Relaxed structures from a DFT study of interstitial H near the interface of SiO2 on Si0.75Ge0.25(110) strained to Si

They can include metastable forms and reference structures, such as a clean host or a free molecule. Learned potentials proposed many of the starting structures, and made any amorphous part.

A periodic cell (Ge24H7O73Si128, net moment 1 μB), relaxed in r2SCAN:
232
Lattice="10.8886 0 0 0 11.5491 0 -0.1192 0.8476 31.2664" pbc="T T T"
Si 1.538 0.338 0.591
Si 7.959 2.133 0.625
Si 1.499 4.113 0.551
Si 7.967 6.061 0.629
Si 2.849 6.051 0.681
Si 1.442 7.929 0.655
Si 2.746 9.886 0.691
Si 8.056 9.889 0.728
Si 6.649 0.187 0.816
Si 2.92 2.23 0.76
Si 6.702 4.11 0.838
Si 6.699 8 0.84
Si 9.527 2.23 2.448
Si 0.082 0.368 2.486
Si 0.02 4.168 2.457
Si 9.49 6.071 2.466
Ge 10.869 8.022 2.571
Si 9.375 10.173 2.624
Si 4.029 6.05 2.707
Si 3.996 9.913 2.69
H 8.418 11.475 2.658
Si 5.388 0.231 2.776
Si 4.07 2.167 2.776
Ge 5.41 4.121 2.804
Ge 5.395 7.996 2.799
Si 1.256 0.282 4.546
Si 8.172 2.175 4.457
Si 1.29 4.171 4.482
Si 8.2 6.031 4.496
Si 6.781 0.277 4.647
Ge 2.631 2.21 4.636
Si 2.661 6.063 4.592
Si 1.285 7.969 4.601
Ge 2.654 9.91 4.636
Si 6.861 4.113 4.656
Si 6.809 7.915 4.688
Ge 8.151 9.87 4.686
Si 10.851 0.249 6.507
Ge 9.465 2.174 6.479
Ge -0.014 4.149 6.492
Si 4.069 6.047 6.505
Si 9.5 6.087 6.466
Si 5.444 0.271 6.574
Ge 4.068 2.221 6.601
Si 5.468 4.149 6.552
Si -0.017 7.975 6.558
Si 5.422 7.97 6.584
Si 4.08 9.905 6.569
Si 9.525 9.883 6.614
Ge 8.126 6.063 8.425
Ge 1.342 0.269 8.472
Si 6.786 0.271 8.496
Si 2.694 2.225 8.539
Si 8.123 2.193 8.467
Si 1.327 4.109 8.486
Si 6.771 4.107 8.493
Ge 2.716 6.045 8.48
Si 1.341 7.992 8.485
Si 6.75 8.006 8.53
Si 2.735 9.875 8.505
Si 8.143 9.902 8.516
Si 9.484 2.19 10.396
Si -0.018 4.089 10.415
Si 4.077 6.084 10.435
Ge 9.539 6.065 10.405
Si 0.015 8.021 10.437
Si 9.511 9.903 10.428
Si -0.037 11.823 10.44
Si 4.01 2.204 10.47
Ge 5.417 4.125 10.462
Si 5.428 7.988 10.483
Si 4.035 9.865 10.472
Ge 5.405 11.818 10.453
Si 8.132 2.193 12.327
Si 2.678 2.19 12.401
Si 1.316 4.103 12.356
Si 6.781 4.095 12.418
Ge 2.675 6.066 12.357
Ge 8.132 6.055 12.392
Si 1.306 8.021 12.412
Si 6.742 7.994 12.44
Si 2.706 9.902 12.421
Ge 8.16 9.901 12.398
Si 1.342 11.809 12.362
Si 6.774 11.837 12.41
Si 4.054 2.174 14.312
Ge 9.518 2.219 14.259
Si 5.424 4.075 14.337
Si 0.007 4.154 14.303
Ge 4.098 6.068 14.336
Si 9.528 6.065 14.315
Si 5.417 11.828 14.331
Si -0.029 7.982 14.361
Si 5.423 8.035 14.399
Si 4.029 9.922 14.394
Si 9.485 9.868 14.384
Ge 0.015 11.784 14.353
Si 1.454 4.101 16.162
Ge 8.077 6.056 16.207
Si 2.775 2.17 16.27
Ge 8.199 2.197 16.279
Si 6.737 4.094 16.275
Si 2.726 6.037 16.269
Si 8.078 9.912 16.268
Si 6.754 11.83 16.262
Si 1.35 11.851 16.343
Ge 1.306 7.975 16.37
Si 6.691 8.021 16.392
Si 2.709 9.925 16.383
Si 0.187 4.197 18.08
Si 9.516 5.943 18.065
Si 4.109 2.182 18.224
Si 9.663 2.329 18.19
Si 5.437 4.112 18.245
Si 4.03 5.995 18.209
Si 9.41 9.97 18.177
Si 5.452 11.801 18.22
Si 10.666 7.977 18.259
Si -0.037 11.814 18.27
Si 5.29 7.948 18.368
Si 4.003 9.976 18.385
H 3.185 2.169 19.398
O 8.622 2.756 19.399
O 8.597 5.509 19.371
O 1.044 4.342 19.5
O 6.438 11.741 19.542
O 6.38 4.112 19.607
O 3.092 6.007 19.562
O 8.523 10.1 19.567
O 0.855 11.586 19.637
O 6.106 7.678 19.797
O 3.127 10.271 19.763
Si 7.959 4.133 19.948
Si 1.91 5.348 20.437
Si 0.277 7.931 20.541
Si 7.427 10.865 20.47
Si 1.776 10.652 20.59
O 1.005 6.552 21.025
O 1.078 9.259 21.018
H 9.84 7.969 21.187
Si 6.109 8.195 21.325
O 6.644 9.724 21.311
O 8.263 4.135 21.509
O 8.099 11.896 21.516
O 2.52 4.524 21.672
O 4.625 8.222 21.991
O 1.982 11.474 21.955
O 6.987 7.218 22.297
O 3.124 2.115 22.588
O 4.976 4.001 22.581
Si 3.38 3.704 22.738
Si 7.719 0.847 23.007
O 6.63 2.03 23.001
Si 8.74 4.612 22.956
O 9.196 6.173 23.016
Si 2.11 0.993 23.158
O 9.99 3.732 23.447
Si 8.107 7.286 23.484
O 0.734 1.705 23.635
Si 6.104 3.427 23.608
Si 4.444 8.345 23.598
O 8.42 8.881 23.646
O 9.056 1.287 23.773
O 7.391 4.384 23.848
O 7.028 11.183 23.788
O 3.198 9.282 23.974
Si 10.235 2.304 24.175
O 4.128 6.869 24.208
O 5.818 8.941 24.234
O 2.952 4.071 24.267
Si 7.23 9.723 24.401
O 2.708 11.788 24.465
H 0.356 9.248 24.85
O 0.789 10.104 24.825
O 5.354 3.27 25.045
O 7.834 6.869 25.047
Si 2.39 10.278 24.966
Si 3.909 3.807 25.557
Si 3.619 6.699 25.741
O 10.145 2.554 25.782
O 2.011 6.939 25.838
O 7.594 9.922 25.963
O 10.297 7.191 26.127
O 9.095 4.906 26.332
O 4.027 5.24 26.312
Si 8.82 6.5 26.284
O 3.261 2.695 26.515
O 2.866 10.029 26.5
H 6.69 12.262 26.492
O 4.371 7.852 26.575
Si 9.473 3.456 26.946
Si 0.818 7.042 26.921
Si 6.774 10.89 26.989
O 5.308 10.283 27.182
Si 4.071 9.279 27.277
O 8.132 2.813 27.601
O 8.134 7.056 27.634
O 1.368 1.328 27.78
Si 2.643 2.301 27.94
O 0.856 5.773 27.893
O 1.07 8.31 27.878
O 10.472 3.591 28.217
O 7.492 10.856 28.437
O 9.87 12.029 28.545
O 9.729 9.419 28.64
O 2.171 3.652 28.706
O 3.728 1.511 28.847
Si 0.785 4.475 28.827
O 3.853 8.892 28.837
O 7.387 4.96 28.913
Si 7.461 3.361 28.973
Si 7.423 6.558 28.989
Si 0.396 9.191 29.035
Si 0.545 12.136 28.953
O 5.938 2.845 29.054
O 5.911 7.144 29.08
O 1.134 10.632 29.115
Si 8.959 10.783 29.055
Si 4.751 7.986 29.842
Si 4.795 2.1 29.907
O 8.318 2.916 30.289
O 8.314 6.989 30.288
O 0.668 1.343 30.383
O 0.545 4.871 30.378
O 0.496 8.529 30.506
O 3.753 6.987 30.641
O 8.897 10.813 30.665
O 5.48 0.938 30.788
H 3.576 10.722 30.823
O 4.008 3.12 30.889
O 5.492 8.988 30.869
H 5.614 5.021 30.983

A periodic cell (Ge24H7O73Si128, charge +1), relaxed in r2SCAN:
232
Lattice="10.8886 0 0 0 11.5491 0 -0.1192 0.8476 31.2664" pbc="T T T"
Si 7.946 2.156 0.526
Si 1.551 4.12 0.485
Si 1.538 0.308 0.563
Si 2.891 6.055 0.65
Si 7.978 6.078 0.6
Si 1.467 7.902 0.636
Si 2.918 2.21 0.731
Si 2.756 9.867 0.671
Si 6.652 0.209 0.825
Si 6.709 4.133 0.823
Si 6.723 8.036 0.824
Si 8.089 9.929 0.78
Si 9.733 2.204 2.12
Si 0.096 4.183 2.412
Si 9.494 6.029 2.443
Si 0.077 0.25 2.475
Ge 0.025 7.953 2.565
Si 9.538 9.925 2.605
Si 4.035 6.045 2.699
Si 3.995 9.9 2.677
Si 5.347 0.253 2.751
Si 4.039 2.179 2.766
Ge 5.406 4.11 2.789
Ge 5.407 7.991 2.778
H 8.705 2.267 3.366
Si 1.25 0.275 4.548
Si 1.295 4.153 4.489
Si 8.217 6.05 4.494
Si 6.713 0.216 4.64
Ge 2.626 2.199 4.639
Si 2.674 6.048 4.596
Si 1.299 7.942 4.607
Ge 2.651 9.898 4.627
Ge 8.2 9.894 4.603
Si 6.786 4.199 4.69
Si 6.822 7.944 4.664
Si 7.926 2.189 4.828
Si 10.858 0.225 6.516
Ge -0.014 4.167 6.497
Si 4.053 6.059 6.521
Si 9.49 6.092 6.476
Si 5.416 0.239 6.602
Ge 4.059 2.205 6.603
Ge 9.503 2.168 6.58
Si 5.428 4.158 6.602
Si -0.022 7.976 6.554
Si 5.434 7.969 6.573
Si 4.055 9.878 6.578
Si 9.507 9.882 6.591
Ge 8.121 6.063 8.438
Ge 1.339 0.261 8.488
Si 6.78 0.255 8.51
Si 2.689 2.217 8.546
Si 8.105 2.187 8.529
Si 1.328 4.107 8.494
Si 6.766 4.109 8.517
Ge 2.702 6.055 8.496
Si 1.317 7.993 8.497
Si 6.741 8.002 8.533
Si 2.723 9.863 8.52
Si 8.141 9.892 8.51
Si 9.485 2.184 10.436
Si -0.021 4.086 10.425
Si 4.068 6.084 10.448
Ge 9.532 6.059 10.419
Si 9.502 9.897 10.431
Si 4.005 2.199 10.478
Ge 5.407 4.123 10.481
Si 0.003 8.015 10.453
Si 5.423 7.983 10.489
Si 4.027 9.857 10.484
Ge 5.395 11.809 10.465
Si 10.846 11.814 10.455
Si 2.672 2.184 12.409
Si 8.123 2.189 12.355
Si 1.314 4.099 12.365
Si 6.774 4.091 12.434
Ge 8.125 6.049 12.404
Ge 2.67 6.062 12.371
Si 1.3 8.016 12.425
Si 6.737 7.989 12.447
Si 2.7 9.895 12.433
Ge 8.153 9.895 12.403
Si 1.339 11.801 12.374
Si 6.768 11.83 12.42
Si 4.049 2.168 14.319
Ge 9.516 2.213 14.28
Si 0.003 4.148 14.312
Ge 4.094 6.063 14.349
Si 9.525 6.059 14.324
Si 5.41 11.822 14.34
Si 5.417 4.069 14.351
Si -0.034 7.976 14.372
Si 5.42 8.029 14.406
Si 4.025 9.915 14.403
Si 9.481 9.862 14.389
Ge 0.01 11.777 14.364
Si 1.45 4.096 16.171
Ge 8.076 6.048 16.215
Si 2.769 2.164 16.276
Ge 8.196 2.19 16.296
Si 6.734 4.088 16.286
Si 2.72 6.032 16.28
Si 8.076 9.906 16.274
Si 6.752 11.824 16.268
Ge 1.3 7.969 16.382
Si 6.692 8.014 16.395
Si 2.704 9.918 16.389
Si 1.346 11.844 16.351
Si 0.186 4.192 18.094
Si 9.514 5.938 18.075
Si 4.103 2.175 18.229
Si 9.663 2.323 18.206
Si 4.029 5.99 18.219
Si 9.407 9.964 18.186
Si 5.447 11.796 18.225
Si 5.43 4.104 18.255
Si 10.663 7.971 18.273
Si -0.039 11.806 18.282
Si 5.29 7.941 18.369
Si 4.004 9.967 18.386
H 3.174 2.159 19.399
O 8.619 2.751 19.409
O 8.585 5.503 19.371
O 1.049 4.337 19.507
O 6.436 11.741 19.541
O 6.373 4.101 19.614
O 3.091 6.006 19.571
O 8.517 10.098 19.57
O 0.858 11.575 19.642
O 6.112 7.679 19.794
O 3.127 10.255 19.762
Si 7.952 4.128 19.955
Si 1.914 5.342 20.449
Si 7.422 10.866 20.474
Si 0.28 7.924 20.556
Si 1.782 10.642 20.595
O 1.006 6.544 21.035
O 1.082 9.253 21.03
H 9.842 7.965 21.199
Si 6.113 8.195 21.323
O 6.638 9.726 21.314
O 8.257 4.136 21.514
O 8.094 11.899 21.517
O 2.529 4.517 21.68
O 4.629 8.213 21.99
O 2.005 11.467 21.954
O 6.997 7.22 22.288
O 3.149 2.109 22.596
O 4.987 4.008 22.596
Si 3.393 3.701 22.747
Si 7.724 0.849 23.011
O 6.634 2.031 23.018
Si 8.748 4.612 22.957
O 9.204 6.174 23.016
Si 2.128 0.989 23.156
O 10.005 3.734 23.435
Si 8.114 7.289 23.475
O 0.749 1.704 23.617
Si 6.116 3.431 23.622
Si 4.455 8.341 23.597
O 8.429 8.883 23.648
O 9.068 1.288 23.765
O 7.042 11.185 23.8
O 7.408 4.381 23.861
O 3.206 9.274 23.974
Si 10.252 2.303 24.155
O 4.149 6.866 24.215
O 5.827 8.942 24.231
O 2.959 4.064 24.277
Si 7.239 9.722 24.405
O 2.709 11.782 24.471
H 0.373 9.223 24.746
O 0.788 10.085 24.815
O 7.834 6.872 25.039
Si 2.388 10.268 24.958
O 5.367 3.283 25.063
Si 3.918 3.81 25.567
Si 3.634 6.706 25.746
O 10.173 2.552 25.765
O 2.03 6.973 25.836
O 7.594 9.914 25.973
O 10.312 7.191 26.095
O 9.117 4.91 26.306
O 4.019 5.244 26.326
Si 8.838 6.501 26.256
H 6.714 0.72 26.49
O 3.281 2.691 26.529
O 2.852 10.018 26.498
O 4.39 7.856 26.584
Si 9.483 3.456 26.911
Si 0.824 7.042 26.902
Si 6.776 10.895 26.986
O 5.298 10.31 27.169
Si 4.074 9.29 27.265
O 8.117 2.824 27.533
O 8.174 7.049 27.622
O 1.367 1.307 27.766
O 0.88 5.744 27.842
Si 2.644 2.276 27.935
O 1.032 8.288 27.9
O 10.457 3.585 28.208
O 7.471 10.863 28.451
O 9.86 12.026 28.529
O 2.163 3.617 28.719
O 9.689 9.42 28.697
Si 0.785 4.463 28.793
O 3.865 8.914 28.835
O 3.71 1.468 28.859
Si 7.422 3.362 28.888
O 7.343 4.961 28.88
Si 0.535 12.121 28.933
O 5.906 2.83 28.992
Si 7.439 6.559 28.959
Si 0.363 9.179 29.046
O 5.947 7.184 29.062
O 1.113 10.616 29.12
Si 8.936 10.804 29.074
Si 4.789 8.022 29.822
Si 4.806 2.064 29.88
O 8.275 2.894 30.204
O 0.553 4.888 30.345
O 8.335 6.957 30.27
O 0.657 1.329 30.37
O 0.473 8.519 30.521
O 3.823 7.006 30.642
O 8.885 10.901 30.688
O 5.544 0.922 30.759
O 5.533 9.031 30.846
H 3.597 10.712 30.812
O 4.038 3.065 30.899
H 5.6 5.015 30.986

A periodic cell (Ge24H7O73Si128, charge -1), relaxed in r2SCAN:
232
Lattice="10.8886 0 0 0 11.5491 0 -0.1192 0.8476 31.2664" pbc="T T T"
Si 1.537 4.109 0.545
Si 1.522 0.316 0.616
Si 7.97 6.074 0.641
Si 1.444 7.906 0.647
Si 7.941 2.165 0.66
Si 2.856 6.062 0.665
Si 2.731 9.867 0.696
Si 2.918 2.205 0.778
Si 8.081 9.944 0.818
Si 6.634 0.22 0.852
Si 6.678 4.142 0.851
Si 6.728 8.041 0.856
Si 9.59 2.207 2.401
Si 0.051 0.298 2.505
Si 0.066 4.133 2.453
Si 9.509 6.02 2.467
Ge 0.017 7.955 2.582
Si 9.553 9.937 2.627
Si 3.991 6.09 2.71
Si 3.97 9.911 2.694
Si 5.338 0.234 2.774
Si 4.067 2.195 2.791
H 7.028 2.162 2.772
Ge 5.364 4.183 2.799
Ge 5.389 8.011 2.795
Si 7.946 2.185 4.102
Si 1.288 4.162 4.509
Si 8.207 6.042 4.498
Si 6.76 0.234 4.622
Si 1.239 0.275 4.566
Ge 2.62 2.201 4.639
Si 6.831 4.164 4.64
Si 2.659 6.055 4.618
Si 1.292 7.948 4.63
Ge 2.639 9.903 4.647
Ge 8.194 9.891 4.613
Si 6.833 7.94 4.665
Ge 9.333 2.172 6.332
Si 10.806 0.302 6.509
Ge 10.83 4.098 6.491
Si 4.088 6.039 6.509
Si 9.509 6.074 6.466
Si 5.462 0.245 6.574
Ge 4.084 2.202 6.587
Si 5.48 4.139 6.555
Si 5.44 7.968 6.569
Si 10.853 7.98 6.564
Si 4.082 9.892 6.57
Si 9.526 9.904 6.587
Si 8.162 2.184 8.438
Ge 8.121 6.053 8.415
Ge 1.333 0.268 8.451
Si 6.803 0.277 8.496
Si 2.699 2.217 8.526
Si 1.325 4.099 8.461
Si 6.788 4.081 8.492
Ge 2.712 6.041 8.473
Si 1.339 7.991 8.481
Si 6.756 8.003 8.523
Si 2.731 9.873 8.501
Si 8.146 9.901 8.495
Si 9.482 2.183 10.388
Si -0.011 4.078 10.402
Si 4.079 6.08 10.425
Ge 9.543 6.056 10.392
Si 0.015 8.015 10.433
Si 9.517 9.9 10.411
Si -0.031 11.822 10.431
Ge 5.408 11.814 10.442
Si 4.011 2.2 10.461
Ge 5.421 4.12 10.452
Si 5.43 7.984 10.475
Si 4.036 9.862 10.466
Si 8.138 2.19 12.323
Si 1.317 4.099 12.347
Ge 2.679 6.061 12.35
Si 2.681 2.186 12.394
Si 6.783 4.09 12.412
Ge 8.137 6.049 12.382
Si 1.309 8.017 12.407
Si 6.746 7.99 12.432
Si 2.709 9.898 12.417
Ge 8.164 9.898 12.384
Si 1.345 11.804 12.355
Si 6.776 11.834 12.401
Si 4.057 2.17 14.306
Ge 9.52 2.216 14.258
Si 5.428 4.071 14.332
Si 0.011 4.15 14.298
Ge 4.1 6.064 14.332
Si 9.529 6.061 14.309
Ge 0.018 11.781 14.347
Si 5.422 11.825 14.325
Si -0.027 7.979 14.356
Si 5.429 8.031 14.394
Si 4.034 9.918 14.389
Si 9.487 9.865 14.375
Si 1.457 4.099 16.16
Ge 8.082 6.053 16.205
Si 2.778 2.166 16.265
Ge 8.204 2.192 16.28
Si 6.741 4.09 16.271
Si 2.732 6.034 16.27
Si 8.082 9.908 16.265
Si 1.353 11.847 16.339
Si 6.757 11.826 16.26
Ge 1.308 7.971 16.366
Si 6.694 8.018 16.391
Si 2.714 9.922 16.381
Si 0.192 4.194 18.078
Si 9.519 5.939 18.064
Si 4.113 2.18 18.218
Si 9.667 2.326 18.189
Si 5.444 4.108 18.241
Si 4.035 5.99 18.21
Si 9.412 9.971 18.176
Si 5.455 11.797 18.216
Si 10.668 7.975 18.257
Si -0.031 11.812 18.266
Si 5.293 7.944 18.37
Si 4.005 9.973 18.385
H 3.195 2.169 19.398
O 8.635 2.752 19.409
O 8.605 5.506 19.375
O 1.046 4.339 19.502
O 6.437 11.739 19.543
O 6.387 4.106 19.605
O 3.105 5.992 19.572
O 8.53 10.107 19.571
O 0.857 11.586 19.639
O 6.106 7.676 19.804
O 3.132 10.272 19.768
Si 7.965 4.129 19.949
Si 1.913 5.343 20.439
Si 0.28 7.928 20.538
Si 7.428 10.867 20.47
Si 1.778 10.651 20.59
O 1.012 6.552 21.022
O 1.081 9.257 21.016
H 9.847 7.965 21.192
Si 6.115 8.195 21.33
O 6.65 9.723 21.313
O 8.261 4.134 21.513
O 8.091 11.901 21.521
O 2.511 4.519 21.683
O 4.634 8.221 22.005
O 1.979 11.471 21.959
O 6.995 7.221 22.302
O 3.116 2.111 22.602
O 4.967 3.996 22.589
Si 3.371 3.701 22.751
Si 7.711 0.843 23.014
O 6.62 2.027 23.019
Si 8.735 4.609 22.961
O 9.197 6.169 23.024
Si 2.1 0.987 23.167
O 9.982 3.725 23.456
Si 8.111 7.285 23.495
O 0.723 1.698 23.64
Si 6.096 3.427 23.619
Si 4.454 8.343 23.612
O 8.427 8.879 23.663
O 9.047 1.281 23.782
O 7.384 4.384 23.849
O 7.023 11.173 23.789
O 3.215 9.29 23.983
Si 10.226 2.298 24.188
O 4.128 6.87 24.222
O 5.831 8.93 24.249
O 2.945 4.069 24.279
Si 7.237 9.722 24.418
O 2.695 11.782 24.475
O 0.791 10.083 24.821
H 0.358 9.23 24.904
Si 2.389 10.27 24.978
O 5.348 3.28 25.057
O 7.835 6.863 25.055
Si 3.901 3.809 25.574
O 10.138 2.545 25.792
Si 3.62 6.71 25.759
O 2.018 6.976 25.857
O 7.604 9.937 25.976
O 10.304 7.173 26.113
O 9.094 4.896 26.332
O 4.011 5.245 26.324
Si 8.825 6.49 26.29
H 6.694 0.729 26.474
O 3.262 2.69 26.526
O 2.86 10.019 26.512
O 4.386 7.861 26.583
Si 0.813 7.043 26.934
Si 9.469 3.45 26.962
Si 6.777 10.914 26.994
O 5.307 10.304 27.159
Si 4.081 9.289 27.286
O 8.128 2.813 27.613
O 8.162 7.057 27.642
O 1.371 1.319 27.79
O 0.882 5.757 27.879
O 1.008 8.311 27.901
Si 2.652 2.284 27.957
O 10.48 3.592 28.22
O 7.473 10.905 28.449
O 9.863 12.052 28.556
O 2.182 3.638 28.717
O 9.675 9.453 28.686
O 3.738 1.482 28.849
Si 0.799 4.469 28.833
O 3.875 8.912 28.846
O 7.367 4.967 28.883
O 5.914 2.851 29.037
Si 7.44 3.368 28.982
Si 7.432 6.562 28.995
Si 0.538 12.139 28.967
O 5.93 7.174 29.064
Si 0.342 9.199 29.061
O 1.108 10.627 29.117
Si 8.93 10.835 29.1
Si 4.813 2.066 29.912
Si 4.787 8.015 29.854
O 8.279 2.934 30.3
O 8.322 6.978 30.294
O 0.674 1.343 30.393
O 0.562 4.88 30.375
O 0.438 8.537 30.526
O 3.8 7.012 30.653
O 8.868 10.907 30.704
O 5.548 0.905 30.758
H 3.575 10.711 30.838
O 4.017 3.053 30.914
O 5.549 9.023 30.855
H 5.63 5.058 30.96

A periodic cell (Ge24H7O73Si128, net moment 1 μB), relaxed in r2SCAN:
232
Lattice="10.8886 0 0 0 11.5491 0 -0.1192 0.8476 31.2664" pbc="T T T"
Si 7.999 2.158 0.503
Si 1.567 4.132 0.487
Si 1.562 0.298 0.566
Si 2.909 6.056 0.65
Si 7.985 6.069 0.613
Si 2.926 2.214 0.73
Si 1.485 7.903 0.654
Si 2.783 9.863 0.67
Si 6.673 0.234 0.825
Si 6.729 4.116 0.829
Si 6.743 8.038 0.838
Si 8.096 9.939 0.798
Si 9.792 2.211 1.991
Si 0.092 0.271 2.445
Si 0.103 4.172 2.386
Si 9.508 6.022 2.45
Ge 0.022 7.961 2.567
Si 9.554 9.945 2.612
Si 4.047 6.034 2.704
Si 4.009 9.908 2.683
Si 5.366 0.259 2.755
Si 4.047 2.179 2.765
Ge 5.426 4.102 2.798
Ge 5.409 7.988 2.784
H 8.787 2.217 3.411
Si 1.235 0.283 4.538
Si 1.28 4.152 4.479
Si 8.208 6.033 4.494
Ge 2.62 2.201 4.635
Si 2.668 6.042 4.595
Si 1.302 7.945 4.605
Ge 2.645 9.908 4.626
Ge 8.188 9.909 4.6
Si 6.71 0.236 4.665
Si 6.79 4.173 4.716
Si 6.83 7.941 4.667
Si 7.953 2.182 4.81
Si 10.846 0.238 6.514
Ge 10.862 4.147 6.495
Si 4.038 6.06 6.53
Si 9.49 6.084 6.471
Si 10.858 7.976 6.55
Si 5.402 0.229 6.6
Ge 4.057 2.207 6.599
Ge 9.47 2.164 6.604
Si 5.415 4.17 6.599
Si 5.423 7.969 6.57
Si 4.04 9.877 6.587
Si 9.504 9.885 6.585
Ge 8.112 6.059 8.432
Ge 1.327 0.261 8.485
Si 6.773 0.258 8.507
Si 2.681 2.216 8.541
Si 8.105 2.186 8.548
Si 1.315 4.103 8.492
Si 6.757 4.103 8.514
Ge 2.682 6.057 8.499
Si 1.298 7.992 8.503
Si 6.734 8.002 8.528
Si 2.705 9.857 8.525
Si 8.133 9.893 8.505
Si -0.031 4.081 10.426
Si 4.057 6.082 10.445
Ge 9.52 6.054 10.416
Si 9.49 9.898 10.43
Si 3.996 2.197 10.475
Si 9.47 2.183 10.456
Ge 5.398 4.122 10.478
Si -0.014 8.014 10.456
Si 5.415 7.981 10.486
Si 4.017 9.855 10.484
Ge 5.388 11.807 10.462
Si 10.835 11.815 10.456
Si 2.664 2.182 12.407
Si 8.114 2.187 12.371
Si 1.304 4.097 12.366
Si 6.762 4.089 12.435
Ge 8.115 6.046 12.402
Ge 2.661 6.061 12.37
Si 1.29 8.014 12.424
Si 6.728 7.987 12.445
Si 2.692 9.893 12.434
Ge 8.142 9.896 12.403
Si 1.329 11.8 12.374
Si 6.755 11.829 12.422
Si 4.039 2.167 14.32
Ge 9.506 2.213 14.292
Si -0.005 4.147 14.315
Ge 4.083 6.063 14.35
Si 9.515 6.057 14.323
Si 5.401 11.821 14.342
Si 5.408 4.069 14.352
Si -0.044 7.976 14.372
Si 5.412 8.028 14.405
Si 4.016 9.913 14.404
Si 9.472 9.861 14.388
Ge 0.002 11.777 14.365
Si 1.441 4.096 16.175
Ge 8.07 6.048 16.217
Si 2.76 2.163 16.277
Ge 8.189 2.19 16.307
Si 6.726 4.087 16.287
Si 2.713 6.032 16.284
Si 8.069 9.905 16.276
Si 6.744 11.823 16.271
Ge 1.291 7.968 16.382
Si 6.685 8.013 16.395
Si 2.697 9.917 16.391
Si 1.338 11.843 16.353
Si 0.18 4.191 18.099
Si 9.507 5.937 18.078
Si 4.096 2.175 18.229
Si 9.656 2.322 18.213
Si 4.023 5.99 18.22
Si 9.401 9.966 18.187
Si 5.441 11.796 18.226
Si 5.424 4.104 18.253
Si 10.656 7.971 18.275
Si -0.044 11.807 18.282
Si 5.287 7.941 18.369
Si 3.998 9.966 18.386
H 3.173 2.162 19.404
O 8.621 2.751 19.426
O 8.58 5.504 19.377
O 1.043 4.337 19.515
O 6.427 11.743 19.547
O 6.367 4.099 19.613
O 3.09 6.003 19.577
O 8.513 10.103 19.575
O 0.853 11.575 19.645
O 6.111 7.681 19.795
O 3.124 10.254 19.766
Si 7.945 4.129 19.959
Si 1.91 5.342 20.453
Si 7.417 10.87 20.476
Si 0.277 7.924 20.556
Si 1.778 10.642 20.596
O 1.004 6.546 21.039
O 1.078 9.253 21.033
H 9.841 7.964 21.204
Si 6.113 8.196 21.323
O 6.636 9.728 21.316
O 8.236 4.144 21.522
O 8.088 11.903 21.52
O 2.526 4.518 21.687
O 4.631 8.21 21.993
O 2.003 11.469 21.953
O 7 7.221 22.288
O 3.148 2.11 22.598
O 4.985 4.009 22.601
Si 3.391 3.702 22.754
Si 7.723 0.851 23.016
O 6.633 2.035 23.027
Si 8.742 4.614 22.96
O 9.205 6.174 23.015
Si 2.125 0.989 23.157
O 10 3.731 23.425
Si 8.12 7.294 23.474
O 0.747 1.706 23.613
Si 6.114 3.435 23.63
Si 4.46 8.341 23.601
O 8.434 8.889 23.636
O 9.069 1.287 23.768
O 7.04 11.186 23.802
O 7.406 4.386 23.87
O 3.216 9.28 23.976
Si 10.25 2.306 24.157
O 4.154 6.866 24.218
O 5.836 8.939 24.229
O 2.957 4.062 24.283
Si 7.246 9.722 24.403
O 2.704 11.78 24.47
H 0.367 9.22 24.838
O 0.792 10.08 24.812
O 7.845 6.883 25.04
Si 2.391 10.266 24.963
O 5.364 3.286 25.068
Si 3.913 3.808 25.577
O 10.178 2.562 25.763
Si 3.638 6.71 25.75
O 2.036 6.985 25.83
O 7.614 9.91 25.967
O 10.322 7.21 26.089
O 9.137 4.923 26.293
O 4.015 5.246 26.328
Si 8.85 6.513 26.259
H 6.756 0.718 26.496
O 3.281 2.684 26.531
O 2.857 10.017 26.501
O 4.397 7.862 26.582
Si 9.482 3.467 26.911
Si 0.831 7.038 26.903
Si 6.798 10.891 26.986
O 5.31 10.321 27.13
Si 4.089 9.299 27.264
O 8.101 2.841 27.496
O 8.191 7.056 27.625
O 1.363 1.298 27.756
O 0.882 5.72 27.807
Si 2.64 2.264 27.939
O 1.043 8.269 27.915
O 10.447 3.588 28.212
O 7.483 10.836 28.451
O 9.866 12.011 28.533
O 2.157 3.609 28.71
O 9.702 9.408 28.704
Si 0.786 4.461 28.793
O 7.323 4.968 28.842
O 3.894 8.938 28.833
O 3.702 1.456 28.863
O 5.871 2.84 28.936
Si 7.391 3.367 28.855
Si 0.544 12.108 28.934
Si 7.442 6.561 28.96
O 5.958 7.203 29.045
Si 0.377 9.169 29.06
O 1.128 10.604 29.103
Si 8.945 10.79 29.087
Si 4.813 8.042 29.828
Si 4.807 2.071 29.872
O 8.237 2.879 30.153
O 0.576 4.917 30.332
O 8.335 6.943 30.273
O 0.683 1.313 30.364
O 0.49 8.52 30.534
O 3.844 7.032 30.641
O 5.572 0.947 30.746
O 8.888 10.888 30.695
O 5.572 9.045 30.84
H 3.637 10.674 30.824
O 4.04 3.075 30.885
H 5.621 5.025 30.99
